Relaxed crystal structures

Rb2(N3)I (P4/mbm), relaxed in r2SCAN+rVV10:
{"group": "P4/mbm", "cell": {"a": 6.216, "c": 7.93}, "sites": [["Rb", "4e", 0, 0, 0.2628], ["N", "2c", 0, 0.5, 0.5], ["N", "4h", 0.1339, 0.6339, 0.5], ["I", "2d", 0, 0.5, 0]]}

KN3 (R-3m), relaxed in r2SCAN+rVV10:
{"group": "R-3m", "cell": {"a": 4.098, "c": 16.28}, "sites": [["K", "3a", 0, 0, 0], ["N", "3b", 0, 0, 0.5], ["N", "6c", 0, 0, 0.4278]]}

KN3 (R-3m), relaxed in PBE:
{"group": "R-3m", "cell": {"a": 4.264, "c": 16.293}, "sites": [["K", "3a", 0, 0, 0], ["N", "3b", 0, 0, 0.5], ["N", "6c", 0, 0, 0.4273]]}

Sr(N3)Cl (P21/m), relaxed in r2SCAN+rVV10:
{"group": "P2_1/m", "cell": {"a": 5.386, "b": 4.208, "c": 7.48, "beta": 101.29}, "sites": [["Sr", "2e", 0.8168, 0.25, 0.2364], ["Cl", "2e", 0.2624, 0.25, 0.0532], ["N", "2e", 0.87, 0.25, 0.6194], ["N", "2e", 0.6555, 0.25, 0.6334], ["N", "2e", 0.4435, 0.25, 0.6455]]}

RbN3 (C2/m), relaxed in r2SCAN+rVV10:
{"group": "C2/m", "cell": {"a": 5.199, "b": 5.223, "c": 5.325, "beta": 101.52}, "sites": [["Rb", "2a", 0, 0, 0], ["N", "2d", 0.5, 0, 0.5], ["N", "4i", 0.4249, 0, 0.6942]]}

KN3 (C2/m), relaxed in r2SCAN+rVV10:
{"group": "C2/m", "cell": {"a": 4.937, "b": 4.936, "c": 5.284, "beta": 99.71}, "sites": [["K", "2a", 0, 0, 0], ["N", "2d", 0.5, 0, 0.5], ["N", "4i", 0.4335, 0, 0.7033]]}

Sr(N3)2 (C2/m), relaxed in r2SCAN+rVV10:
{"group": "C2/m", "cell": {"a": 10.746, "b": 4.456, "c": 4.487, "beta": 104.49}, "sites": [["Sr", "2a", 0, 0, 0], ["N", "4i", 0.1464, 0, 0.5785], ["N", "4i", 0.2503, 0, 0.7407], ["N", "4i", 0.3533, 0, 0.909]]}

CsN3 (C2/m), relaxed in r2SCAN+rVV10:
{"group": "C2/m", "cell": {"a": 5.612, "b": 5.652, "c": 5.219, "beta": 105.14}, "sites": [["Cs", "2a", 0, 0, 0], ["N", "2d", 0.5, 0, 0.5], ["N", "4i", 0.4033, 0, 0.6749]]}
